Relaxed point defects in Zn3InGaO6 (R3m)

Each is one defect in a periodic cell, named by the atoms that it adds and removes. Nearby atoms may have rearranged, and its site needn't be the most stable one. Unless it was free, the lattice is the bulk crystal's, which may come from another functional.

O in place of one Ga atom (Ga8In9O55Zn27, charge +1, atomic moments summing to 1.8 μB), loosely relaxed in r2SCAN:
99
Lattice="-4.932 -8.5425 0 4.932 -8.5425 0 1.644 -4.7458 13.7976" pbc="T T T"
Zn 0.032 -11.415 0.002
Zn -1.656 -8.554 0.023
Zn 1.599 -8.603 0.03
Zn 1.622 -2.885 0.004
Zn 0.042 -0.076 0.007
Zn 3.283 -11.411 0.063
O -1.637 -12.623 0.525
O 0.027 -15.235 0.6
O 3.287 -9.491 0.611
O 1.617 -6.67 0.601
O -1.653 -6.645 0.607
O 1.605 -12.352 0.657
O -3.262 -9.582 0.66
O -0.039 -9.569 0.652
O 0.033 -3.797 0.66
O -1.512 -12.79 1.993
Ga 0.054 -15.181 2.55
O -1.644 -14.169 2.473
Ga 1.58 -6.616 2.549
O 0.001 -17.07 2.584
O 1.654 -14.221 2.599
Ga 1.636 -12.321 2.634
O 3.282 -11.379 2.579
Ga -3.282 -9.488 2.634
Ga -0.013 -9.465 2.633
Ga 3.281 -9.48 2.581
O -1.654 -8.522 2.579
O 1.637 -8.509 2.567
Ga -1.653 -6.635 2.583
O -0.03 -5.675 2.592
Ga -0.006 -3.777 2.636
O -3.391 -11.32 2.899
O 0.119 -11.284 2.9
O -0.048 -15.14 4.504
O 1.69 -6.584 4.497
O 1.703 -12.361 4.633
O 3.282 -9.469 4.55
O -3.295 -9.391 4.632
O 0 -9.363 4.629
O -1.649 -6.628 4.561
O -0.054 -3.816 4.634
Zn -3.301 -11.36 4.995
Zn 0.027 -11.336 4.998
Zn -0.032 -17.033 5.156
Zn -1.642 -14.22 5.191
Zn 1.638 -14.247 5.166
O -1.63 -12.305 5.238
Zn 3.29 -11.348 5.207
Zn -1.649 -8.488 5.223
Zn 1.672 -8.48 5.161
Zn -0.002 -5.708 5.167
O -0.009 -17.052 7.122
O 1.645 -14.249 7.134
O -3.362 -11.332 7.052
O 0.088 -11.324 7.051
O 1.659 -8.506 7.125
O 0.003 -5.711 7.132
O -1.643 -14.3 7.174
O 3.294 -11.367 7.169
O -1.639 -8.517 7.179
Zn -1.631 -12.301 7.505
Zn 1.636 -18.01 7.694
Zn 1.651 -12.338 7.701
Zn 4.933 -12.344 7.697
Zn 0.02 -9.467 7.708
Zn 3.289 -9.465 7.72
Zn 0.013 -15.179 7.756
Zn 3.29 -15.169 7.77
Zn 1.632 -6.636 7.772
O -1.635 -12.347 9.552
O 1.642 -18.037 9.654
O 0.007 -15.199 9.705
O 3.284 -15.195 9.726
O 1.628 -12.372 9.666
O 4.931 -12.388 9.659
O 0.003 -9.495 9.671
O 3.276 -9.493 9.679
O 1.631 -6.662 9.723
In 1.666 -19.963 10.665
In -0.002 -17.108 10.733
In -1.64 -14.242 10.728
In -0.01 -11.404 10.719
In 3.273 -11.416 10.702
In 3.289 -17.105 10.754
In 1.638 -14.252 10.787
In 4.928 -14.255 10.807
In 1.643 -8.562 10.781
O -1.654 -10.468 11.816
O 1.645 -10.464 11.84
O 4.943 -10.492 11.762
O 1.672 -4.745 11.846
O 1.625 -16.174 11.87
O -0.02 -13.289 11.855
O 3.278 -13.289 11.871
O -0.003 -7.625 11.897
O 3.315 -7.617 11.87
Zn 4.937 -10.767 13.633
Zn -1.639 -10.442 13.768
Zn 1.625 -10.433 13.788

O in place of one Ga atom (Ga8In9O55Zn27, charge -1), loosely relaxed in r2SCAN:
99
Lattice="-4.932 -8.5425 0 4.932 -8.5425 0 1.644 -4.7458 13.7976" pbc="T T T"
Zn 3.275 -11.399 0.03
Zn 1.626 -8.552 0.017
Zn 0.019 -0.052 -0.001
Zn 0.071 -11.333 0.149
Zn 1.619 -2.87 0.219
O 0.017 -15.228 0.609
O -1.587 -12.623 0.621
O 1.664 -12.388 0.597
O -3.261 -9.463 0.591
O 3.278 -9.486 0.606
O -0.04 -9.415 0.582
O -1.671 -6.636 0.623
O 1.607 -6.631 0.598
O -0.056 -3.849 0.589
O -1.262 -12.879 2.04
O -1.657 -14.263 2.526
O -3.409 -11.337 2.48
O 0.173 -11.219 2.517
O -0.004 -17.092 2.578
Ga 0.038 -15.211 2.572
O 1.631 -14.224 2.602
Ga 1.62 -12.311 2.598
O 3.277 -11.381 2.584
Ga -3.286 -9.531 2.599
Ga 3.279 -9.489 2.585
Ga 0 -9.436 2.605
O -1.663 -8.523 2.612
O 1.656 -8.487 2.564
Ga -1.675 -6.637 2.599
Ga 1.564 -6.607 2.563
O -0.05 -5.676 2.6
Ga -0.004 -3.765 2.599
O -0.026 -15.192 4.529
O 1.659 -6.611 4.521
O 1.651 -12.343 4.579
O -3.294 -9.479 4.578
O 3.277 -9.48 4.557
O 0.011 -9.418 4.589
O -1.66 -6.631 4.579
O -0.017 -3.799 4.584
O -1.624 -12.337 5.093
Zn -3.273 -11.402 5.107
Zn -0.002 -11.351 5.094
Zn -0.004 -17.086 5.159
Zn -1.638 -14.225 5.188
Zn 1.617 -14.228 5.159
Zn 3.282 -11.382 5.159
Zn -1.656 -8.537 5.171
Zn 1.661 -8.503 5.168
Zn -0.004 -5.691 5.164
O -0.006 -17.069 7.129
O 1.64 -14.241 7.135
O 3.291 -11.368 7.136
O -1.649 -8.521 7.149
O 1.651 -8.519 7.137
O 0 -5.708 7.142
O -1.64 -14.305 7.193
O -3.342 -11.343 7.163
O 0.066 -11.33 7.152
Zn -1.629 -12.319 7.524
Zn 1.637 -18.016 7.724
Zn 1.647 -12.328 7.699
Zn 4.933 -12.333 7.695
Zn 0.003 -9.468 7.73
Zn 3.287 -9.471 7.735
Zn 0.008 -15.187 7.765
Zn 3.28 -15.176 7.75
Zn 1.648 -6.64 7.768
O -1.644 -12.375 9.602
O 1.626 -18.001 9.7
O 0.007 -15.213 9.732
O 3.267 -15.199 9.718
O 1.648 -12.382 9.669
O 4.916 -12.377 9.667
O -0.001 -9.458 9.703
O 3.288 -9.476 9.706
O 1.648 -6.673 9.737
In 1.668 -19.955 10.656
In -0.016 -11.401 10.671
In 3.269 -11.409 10.71
In -0.004 -17.082 10.827
In 3.271 -17.093 10.802
In -1.641 -14.252 10.779
In 1.639 -14.253 10.813
In 4.926 -14.251 10.779
In 1.658 -8.553 10.834
O -0.012 -13.264 11.823
O -1.65 -10.478 11.817
O 1.63 -10.484 11.823
O 4.941 -10.498 11.788
O 1.644 -4.737 11.839
O 3.295 -13.282 11.86
O -0.01 -7.596 11.871
O 1.635 -16.146 11.954
O 3.315 -7.619 11.978
Zn 4.939 -10.716 13.673
Zn -0.023 -13.251 13.772
Zn -1.649 -10.448 13.767
Zn 1.593 -10.45 13.769

O in place of one Ga atom (Ga8In9O55Zn27, charge -3), loosely relaxed in r2SCAN:
99
Lattice="-4.932 -8.5425 0 4.932 -8.5425 0 1.644 -4.7458 13.7976" pbc="T T T"
Zn 3.27 -11.403 0.009
Zn 1.65 -8.505 0.011
Zn -1.563 -14.192 0.093
Zn -3.295 -11.394 0.13
Zn -0.017 -11.364 0.174
O 0.089 -15.294 0.557
O 1.657 -12.383 0.589
O -3.283 -9.457 0.598
O 3.282 -9.492 0.6
O -0.013 -9.401 0.585
O -1.622 -6.652 0.602
O -0.039 -3.831 0.595
O 1.668 -6.606 0.66
O -1.03 -13.588 2.076
Ga 0.042 -15.131 2.54
O -3.363 -11.348 2.537
O 0.108 -11.287 2.539
O -0.019 -17.056 2.608
O 1.704 -14.219 2.596
Ga 1.606 -12.315 2.577
O 3.28 -11.378 2.584
Ga -3.311 -9.525 2.579
Ga -0.021 -9.497 2.585
Ga 3.285 -9.48 2.578
O -1.666 -8.54 2.608
O 1.627 -8.55 2.586
Ga -1.66 -6.659 2.584
Ga 1.511 -6.681 2.605
O -0.064 -5.676 2.623
Ga 0.02 -3.757 2.582
O 3.045 -5.79 3.042
O 0.037 -15.182 4.545
O 1.652 -12.345 4.578
O -3.301 -9.473 4.572
O -0.025 -9.469 4.592
O 3.279 -9.486 4.563
O -1.668 -6.661 4.592
O 1.538 -6.726 4.639
O -0.029 -3.795 4.58
Zn -0.033 -11.399 5.048
Zn -0.004 -17.065 5.146
Zn -1.669 -14.273 5.149
Zn -3.29 -11.385 5.088
Zn 1.632 -14.23 5.166
O -1.663 -12.352 5.239
Zn 3.276 -11.379 5.157
Zn -1.665 -8.554 5.182
Zn 1.63 -8.595 5.205
Zn -0.038 -5.682 5.155
O 0.002 -17.071 7.124
O 3.291 -11.353 7.136
O 0.077 -11.333 7.137
O -0.015 -5.676 7.126
O -1.63 -14.343 7.183
O 1.633 -14.232 7.15
O -3.363 -11.3 7.168
O 1.669 -8.565 7.173
O -1.657 -8.528 7.164
Zn -1.646 -12.329 7.463
Zn 3.287 -15.166 7.719
Zn 1.65 -12.317 7.703
Zn 4.936 -12.315 7.702
Zn 0 -9.484 7.716
Zn 1.624 -6.651 7.696
Zn 1.617 -17.999 7.812
Zn 0.009 -15.211 7.809
Zn 3.331 -9.469 7.808
O -1.645 -12.328 9.565
O 1.596 -6.642 9.644
O 3.301 -15.162 9.665
O 4.912 -12.354 9.652
O 1.665 -12.336 9.671
O -0.001 -9.466 9.683
O 1.59 -17.969 9.775
O 0.024 -15.246 9.769
O 3.339 -9.455 9.766
In 1.653 -19.934 10.684
In -1.656 -14.221 10.665
In -0.011 -11.394 10.69
In 3.291 -17.068 10.766
In 1.654 -14.22 10.767
In 4.932 -14.228 10.752
In 3.303 -11.376 10.753
In 1.647 -8.527 10.758
In 0.001 -17.057 11.202
O -0.021 -13.26 11.806
O -1.625 -10.459 11.811
O 1.632 -10.454 11.833
O 0.003 -7.578 11.849
O 1.655 -4.739 11.792
O 1.809 -16.027 11.892
O 3.302 -13.265 11.854
O 4.963 -10.596 11.869
O 3.134 -7.471 11.854
O -0.003 -17.027 13.544
Zn 1.652 -4.796 13.742
Zn -0.021 -13.28 13.757
Zn -1.626 -10.462 13.766
Zn 1.657 -10.448 13.783

O in place of one Ga atom (Ga8In9O55Zn27, charge -2, atomic moments summing to 0.9 μB), loosely relaxed in r2SCAN:
99
Lattice="-4.932 -8.5425 0 4.932 -8.5425 0 1.644 -4.7458 13.7976" pbc="T T T"
Zn 1.636 -14.253 0.016
Zn 3.279 -11.395 0.041
Zn 4.923 -8.547 0.007
Zn 3.318 -5.87 0.008
Zn -0.013 -5.709 0.017
O -1.652 -12.083 0.106
Zn 1.644 -8.522 0.064
Zn 1.474 -2.727 0.058
O 0.025 -15.224 0.632
O 1.641 -12.357 0.6
O 3.289 -9.49 0.613
O -3.29 -9.414 0.606
O -0.019 -9.449 0.612
O -1.651 -6.64 0.62
O 1.642 -6.62 0.63
O -0.035 -3.826 0.59
O -1.45 -12.79 1.307
O -0.002 -17.111 2.613
Ga 0.001 -15.215 2.647
O 1.638 -14.239 2.576
Ga 1.604 -12.329 2.612
O 3.272 -11.398 2.568
O -3.407 -11.325 2.591
Ga -3.291 -9.523 2.618
Ga -0.017 -9.522 2.626
Ga 3.281 -9.498 2.611
O 1.626 -8.561 2.565
O -1.652 -8.54 2.598
Ga -1.652 -6.644 2.613
O -0.012 -5.696 2.581
Ga 0.017 -3.78 2.607
O 0.079 -11.336 2.701
Ga 1.633 -6.658 2.652
O -1.647 -14.512 2.853
O 0.105 -15.242 4.647
O 1.693 -12.38 4.602
O -3.276 -9.473 4.609
O 3.273 -9.5 4.585
O -0.013 -9.45 4.613
O -1.649 -6.651 4.584
O 1.537 -6.7 4.643
O -0.041 -3.824 4.593
Zn -1.644 -14.278 5.012
Zn -3.281 -11.412 5.046
Zn -0.021 -11.417 4.999
Zn 0 -17.118 5.193
Zn 1.666 -14.24 5.222
O -1.653 -12.373 5.2
Zn 3.287 -11.395 5.19
Zn 1.634 -8.566 5.216
Zn -1.65 -8.543 5.199
Zn -0.028 -5.693 5.211
O -1.643 -14.357 7.131
O 0.071 -11.361 7.122
O 0.001 -17.107 7.169
O 1.662 -14.241 7.198
O -3.361 -11.351 7.154
O 3.297 -11.379 7.165
O 1.65 -8.566 7.188
O -1.642 -8.531 7.181
O -0.009 -5.692 7.184
Zn -1.646 -12.367 7.408
Zn 1.647 -18.048 7.734
Zn -0.004 -15.204 7.715
Zn 1.643 -12.321 7.71
Zn 4.94 -12.329 7.735
Zn -0.004 -9.524 7.713
Zn 1.649 -6.653 7.719
Zn 3.299 -15.187 7.76
Zn 3.299 -9.492 7.762
O -1.646 -12.335 9.588
O 1.632 -18.009 9.714
O 0.014 -15.205 9.699
O 3.305 -15.174 9.714
O 1.666 -12.33 9.691
O 4.913 -12.34 9.711
O 0.004 -9.478 9.696
O 3.304 -9.486 9.731
O 1.619 -6.645 9.699
In 1.667 -19.936 10.703
In -1.639 -14.208 10.698
In -0.018 -11.401 10.714
In 0.003 -17.072 10.836
In 3.3 -17.085 10.764
In 1.651 -14.216 10.75
In 4.929 -14.227 10.798
In 3.291 -11.387 10.795
In 1.645 -8.539 10.787
O 1.692 -16.1 11.83
O -0.001 -13.278 11.829
O -1.641 -10.452 11.843
O 1.657 -4.731 11.839
O 3.287 -13.279 11.891
O 1.631 -10.451 11.85
O 4.958 -10.459 11.877
O 0.001 -7.589 11.873
O 3.26 -7.544 11.851
Zn 1.829 -16.005 13.768
Zn -0.01 -13.264 13.791

O in place of one In atom (Ga9In8O55Zn27, charge +1), loosely relaxed in r2SCAN:
99
Lattice="-4.932 -8.5425 0 4.932 -8.5425 0 1.644 -4.7458 13.7976" pbc="T T T"
Zn -1.656 -14.214 0.006
Zn 1.63 -14.229 0.007
Zn -0.013 -11.389 0.013
Zn 3.259 -11.383 0.042
Zn -1.654 -8.553 0.011
Zn 1.631 -8.57 0.037
Zn -0.012 -5.701 0.022
O -0.013 -15.19 0.611
O -1.649 -12.344 0.634
O -3.3 -9.514 0.605
O 3.286 -9.487 0.644
O 1.635 -6.652 0.607
O -1.654 -6.645 0.601
O -0.007 -3.797 0.601
O 1.633 -12.348 0.651
O -0.018 -9.488 0.652
O -0.001 -17.083 2.613
Ga -0.009 -15.18 2.568
O -1.66 -14.236 2.589
O 1.637 -14.239 2.599
Ga -1.654 -12.338 2.604
Ga 1.63 -12.338 2.597
O -3.3 -11.398 2.593
O -0.015 -11.389 2.617
O 3.282 -11.387 2.609
Ga -3.29 -9.501 2.564
Ga -0.017 -9.489 2.601
Ga 3.281 -9.487 2.597
O -1.66 -8.536 2.594
O 1.635 -8.54 2.612
Ga -1.656 -6.643 2.576
Ga 1.634 -6.642 2.579
O -0.012 -5.695 2.577
Ga -0.009 -3.797 2.575
O -0.008 -15.163 4.545
O -3.273 -9.505 4.546
O -1.65 -12.337 4.574
O 1.637 -12.335 4.571
O -0.008 -9.49 4.574
O 3.286 -9.489 4.59
O -1.65 -6.644 4.56
O 1.63 -6.64 4.559
O -0.008 -3.803 4.559
Zn 0.037 -17.062 5.072
Zn -1.658 -14.237 5.144
Zn 1.641 -14.234 5.146
Zn 3.284 -11.408 5.141
Zn 1.623 -8.531 5.139
Zn -3.3 -11.394 5.15
Zn -0.008 -11.389 5.17
Zn -1.65 -8.538 5.155
Zn -0.01 -5.695 5.155
O 0.056 -17.041 7.058
O -1.655 -14.23 7.112
O 1.657 -14.215 7.121
O -3.299 -11.379 7.122
O 0.01 -11.381 7.148
O 3.299 -11.362 7.149
O -1.628 -8.544 7.133
O 1.669 -8.547 7.146
O 0.003 -5.691 7.129
Zn 3.355 -9.451 7.439
Zn 1.656 -18.02 7.713
Zn 0.007 -15.157 7.695
Zn 3.291 -15.181 7.722
Zn -1.647 -12.327 7.715
Zn 4.942 -12.344 7.737
Zn 1.646 -6.631 7.729
Zn 1.649 -12.332 7.758
Zn 0.007 -9.487 7.758
O 1.628 -18.096 9.639
O -0.051 -15.076 9.598
O 3.264 -15.203 9.667
O -1.679 -12.346 9.673
O 1.67 -12.317 9.721
O 4.886 -12.347 9.691
O 0.016 -9.479 9.722
O 3.659 -9.326 9.675
O 1.62 -6.691 9.684
O -0.346 -17.33 10.376
In 1.614 -19.94 10.777
In 3.185 -17.087 10.794
In -1.653 -14.269 10.761
In 1.578 -14.33 10.782
In 4.898 -14.267 10.755
In -0.031 -11.41 10.756
In 3.288 -11.504 10.892
In 1.546 -8.49 10.889
O -1.656 -10.45 11.846
O 1.687 -10.418 11.82
O 3.209 -7.606 11.847
O 1.623 -4.778 11.836
O 1.779 -16.054 11.938
O 3.265 -13.359 11.89
O -0.017 -13.289 11.852
O 4.898 -10.582 11.896
O -0.06 -7.582 11.894
Zn 6.566 -13.296 13.794
Zn 3.304 -7.62 13.776

O in place of one In atom (Ga9In8O55Zn27, charge -1), loosely relaxed in r2SCAN:
99
Lattice="-4.932 -8.5425 0 4.932 -8.5425 0 1.644 -4.7458 13.7976" pbc="T T T"
Zn 3.276 -11.379 0.028
Zn 1.628 -8.554 0.002
Zn -1.657 -8.539 0.017
Zn -0.005 -5.683 0
Zn 3.276 -5.682 0.05
O 1.626 -12.334 0.639
O -1.659 -6.618 0.623
O -0.003 -3.794 0.637
O 0.025 -15.205 0.652
O -1.654 -12.326 0.652
O -3.296 -9.493 0.653
O -0.016 -9.483 0.654
O 3.283 -9.476 0.651
O 1.599 -6.662 0.654
Ga -0.004 -15.178 2.582
O -1.662 -14.237 2.586
O 1.643 -14.225 2.626
Ga -1.651 -12.329 2.589
Ga 1.632 -12.326 2.584
O -3.3 -11.386 2.634
O -0.009 -11.382 2.619
O 3.281 -11.384 2.603
Ga -3.292 -9.491 2.589
Ga -0.013 -9.49 2.598
Ga 3.277 -9.488 2.599
O -1.653 -8.531 2.606
O 1.633 -8.55 2.637
Ga -1.652 -6.636 2.581
Ga 1.625 -6.649 2.594
O -0.014 -5.688 2.623
Ga -0.006 -3.791 2.582
O -0.009 -17.085 2.651
O -0.012 -15.152 4.545
O -1.648 -12.337 4.56
O 1.633 -12.319 4.559
O -3.283 -9.49 4.571
O -0.014 -9.499 4.583
O 3.276 -9.499 4.578
O -1.648 -6.655 4.561
O 1.633 -6.652 4.564
O -0.015 -3.797 4.562
Zn -0.005 -17.057 5.087
Zn -1.662 -14.23 5.148
Zn 1.646 -14.22 5.131
Zn -3.298 -11.398 5.146
Zn -0.01 -11.398 5.189
Zn 3.278 -11.4 5.161
Zn -1.646 -8.541 5.168
Zn 1.631 -8.547 5.158
Zn -0.011 -5.694 5.151
O -0.006 -17.03 7.049
O -1.685 -14.23 7.092
O 1.682 -14.229 7.081
O -3.299 -11.4 7.115
O 3.291 -11.406 7.126
O -1.659 -8.579 7.148
O 1.653 -8.581 7.142
O -0.001 -5.717 7.111
O -0.005 -11.409 7.161
Zn 1.59 -18.036 7.613
Zn 3.332 -9.498 7.612
Zn 0.002 -15.16 7.712
Zn 3.285 -15.196 7.721
Zn 4.932 -12.365 7.745
Zn 1.643 -6.659 7.719
Zn -1.659 -12.371 7.774
Zn 1.646 -12.375 7.778
Zn -0.001 -9.511 7.765
O -0.002 -14.681 9.521
O 1.236 -18.113 9.597
O 3.7 -9.591 9.593
O 3.283 -15.234 9.658
O 4.926 -12.424 9.681
O -1.731 -12.237 9.713
O 1.709 -12.232 9.718
O -0.011 -9.452 9.724
O 1.632 -6.697 9.656
O -0.014 -17.378 9.961
In -0.015 -11.386 10.748
In 3.234 -17.04 10.849
In -1.603 -14.287 10.758
In 1.592 -14.28 10.766
In 4.923 -14.286 10.763
In 1.572 -19.987 10.869
In 3.345 -11.446 10.875
In 1.668 -8.498 10.856
O -1.689 -10.405 11.832
O 1.668 -10.408 11.835
O 1.757 -16.054 11.874
O 3.266 -13.37 11.865
O -0.009 -13.215 11.89
O -0.012 -7.597 11.892
O 3.156 -7.52 11.868
O 1.658 -4.833 11.857
O 4.927 -10.78 12.006
Zn -1.631 -16.138 13.742
Zn 3.269 -18.964 13.793
Zn 1.614 -16.125 13.75
Zn 1.645 -4.758 13.788

O in place of one In atom (Ga9In8O55Zn27, charge -3), loosely relaxed in r2SCAN:
99
Lattice="-4.932 -8.5425 0 4.932 -8.5425 0 1.644 -4.7458 13.7976" pbc="T T T"
Zn -3.238 -11.394 0.01
Zn 0.029 -11.406 0.001
Zn 1.661 -8.562 0
Zn -1.617 -8.546 0.008
Zn -3.263 -5.699 0.009
Zn 0.015 -5.692 0.011
O 3.324 -9.491 0.65
O 0.02 -15.192 0.659
O -1.625 -12.35 0.66
O 1.698 -12.345 0.669
O -3.265 -9.456 0.683
O 0.016 -9.482 0.677
O 1.644 -6.659 0.664
O -1.622 -6.647 0.668
O 0.003 -3.807 0.679
Ga 0.016 -15.179 2.583
O -1.633 -14.236 2.621
O 1.664 -14.237 2.618
Ga -1.614 -12.338 2.598
Ga 1.671 -12.337 2.595
O -3.256 -11.386 2.614
O 0.025 -11.395 2.599
Ga -3.254 -9.483 2.599
Ga 0.028 -9.498 2.602
Ga 3.318 -9.489 2.585
O -1.608 -8.533 2.649
O 1.673 -8.547 2.632
Ga -1.626 -6.639 2.602
Ga 1.659 -6.646 2.591
O 0.016 -5.697 2.636
Ga 0.029 -3.794 2.594
O 0.023 -17.08 2.654
O 3.314 -11.381 2.656
O 0.023 -15.157 4.546
O 0.052 -3.795 4.547
O -1.595 -12.328 4.559
O 1.656 -12.333 4.555
O -3.237 -9.498 4.554
O 0.036 -9.514 4.561
O 3.317 -9.478 4.562
O -1.63 -6.632 4.567
O 1.665 -6.635 4.554
Zn 0.049 -17.065 5.103
Zn 3.325 -11.393 5.117
Zn -1.624 -14.227 5.164
Zn 1.661 -14.221 5.184
Zn -3.243 -11.389 5.165
Zn 0.036 -11.392 5.222
Zn -1.596 -8.538 5.162
Zn 1.666 -8.534 5.151
Zn 0.022 -5.686 5.161
O 0.1 -17.053 7.035
O 3.331 -11.399 7.045
O -1.64 -14.222 7.098
O 1.669 -14.202 7.118
O -3.26 -11.408 7.098
O -1.576 -8.53 7.098
O 1.653 -8.512 7.082
O 0.012 -5.687 7.098
O 0.036 -11.378 7.168
Zn 3.373 -9.425 7.606
Zn 1.693 -18.025 7.744
Zn 3.298 -15.181 7.738
Zn 4.946 -12.33 7.732
Zn 1.663 -6.633 7.745
Zn 0.016 -15.195 7.78
Zn -1.624 -12.34 7.791
Zn 1.714 -12.304 7.822
Zn 0.056 -9.47 7.818
O 2.637 -10.1 9.368
O 1.864 -18.169 9.599
O -0.059 -14.939 9.628
O 3.494 -8.789 9.56
O 3.266 -15.171 9.656
O 1.594 -12.41 9.746
O 4.884 -12.362 9.655
O -1.671 -12.331 9.714
O -0.027 -9.449 9.744
O 1.549 -6.592 9.656
In 1.577 -19.87 10.759
In 3.194 -17.077 10.779
In -1.668 -14.272 10.769
In 1.561 -14.328 10.784
In 4.892 -14.241 10.775
In -0.022 -11.379 10.77
In 1.671 -8.499 10.784
In 3.28 -11.44 10.858
O 1.6 -4.702 11.841
O 1.811 -16.036 11.95
O -0.031 -13.253 11.908
O 3.253 -13.333 11.887
O 4.881 -10.669 11.92
O -1.643 -10.456 11.903
O 1.629 -10.415 11.898
O -0.05 -7.59 11.854
O 2.921 -7.37 12.02
Zn -3.249 -13.289 13.745
Zn 0.012 -18.982 13.769
Zn 0.041 -7.593 13.754

O in place of one In atom (Ga9In8O55Zn27, charge -2, atomic moments summing to 0.9 μB), loosely relaxed in r2SCAN:
99
Lattice="-4.932 -8.5425 0 4.932 -8.5425 0 1.644 -4.7458 13.7976" pbc="T T T"
Zn 1.637 -14.236 0.007
Zn 3.27 -11.387 0
Zn 1.637 -8.56 0.003
Zn -1.648 -8.547 0.012
Zn -0.009 -5.7 0.021
Zn 3.286 -5.691 0.003
O 3.296 -9.486 0.648
O 0.013 -15.207 0.656
O -1.647 -12.34 0.652
O 1.643 -12.346 0.664
O -3.296 -9.479 0.656
O -0.008 -9.482 0.668
O 1.622 -6.66 0.656
O -1.65 -6.642 0.656
O -0.022 -3.803 0.651
Ga -0.006 -15.189 2.581
O -1.655 -14.243 2.605
O 1.638 -14.238 2.628
Ga -1.65 -12.342 2.59
Ga 1.629 -12.339 2.594
O -3.298 -11.397 2.612
O -0.012 -11.393 2.617
O 3.276 -11.39 2.629
Ga -3.292 -9.496 2.581
Ga -0.009 -9.499 2.598
Ga 3.282 -9.496 2.591
O 1.64 -8.552 2.635
O -1.65 -8.539 2.628
Ga -1.652 -6.642 2.595
Ga 1.634 -6.65 2.588
O -0.008 -5.697 2.627
Ga -0.01 -3.798 2.583
O -0.011 -17.093 2.653
O -0.01 -15.177 4.547
O -3.275 -9.509 4.549
O -1.644 -12.345 4.558
O 1.623 -12.34 4.563
O -0.009 -9.512 4.567
O 3.274 -9.508 4.575
O -1.649 -6.645 4.563
O 1.639 -6.648 4.556
O -0.004 -3.802 4.554
Zn 0.01 -17.086 5.093
Zn 3.277 -11.419 5.146
Zn 1.625 -8.544 5.143
Zn -1.65 -14.239 5.164
Zn 1.635 -14.239 5.161
Zn -3.29 -11.4 5.159
Zn -0.012 -11.401 5.202
Zn -1.645 -8.543 5.156
Zn -0.004 -5.696 5.157
O 0.009 -17.11 7.042
O -1.66 -14.263 7.102
O 1.652 -14.254 7.1
O -3.288 -11.427 7.1
O 3.273 -11.433 7.103
O 1.625 -8.562 7.103
O -1.628 -8.548 7.099
O 0.004 -5.709 7.103
O -0.007 -11.408 7.16
Zn 3.286 -9.52 7.547
Zn 1.643 -18.053 7.731
Zn 3.288 -15.2 7.725
Zn 4.935 -12.357 7.734
Zn 1.641 -6.66 7.732
Zn -0.005 -15.26 7.761
Zn -1.656 -12.386 7.787
Zn 1.626 -12.394 7.791
Zn -0.023 -9.5 7.784
O 1.88 -18.157 9.59
O 0.011 -14.762 9.565
O 3.267 -9.516 9.563
O 3.31 -15.159 9.65
O -1.662 -12.314 9.717
O 4.902 -12.338 9.66
O 1.702 -12.249 9.724
O 0.064 -9.457 9.722
O 1.624 -6.661 9.661
O -0.504 -17.285 9.805
In 1.611 -19.869 10.769
In 3.206 -17.06 10.774
In -1.617 -14.265 10.77
In 1.622 -14.274 10.779
In 4.932 -14.225 10.755
In -0.004 -11.373 10.762
In 3.322 -11.407 10.879
In 1.62 -8.489 10.878
O 1.644 -4.736 11.828
O 1.817 -16.007 11.92
O 3.283 -13.317 11.877
O 0.012 -13.23 11.897
O 4.934 -10.69 11.95
O -1.612 -10.428 11.888
O 1.664 -10.412 11.884
O -0.049 -7.565 11.874
O 3.056 -7.446 11.938
Zn 1.648 -4.75 13.745
Zn -1.631 -16.149 13.784
Zn 1.631 -16.139 13.769
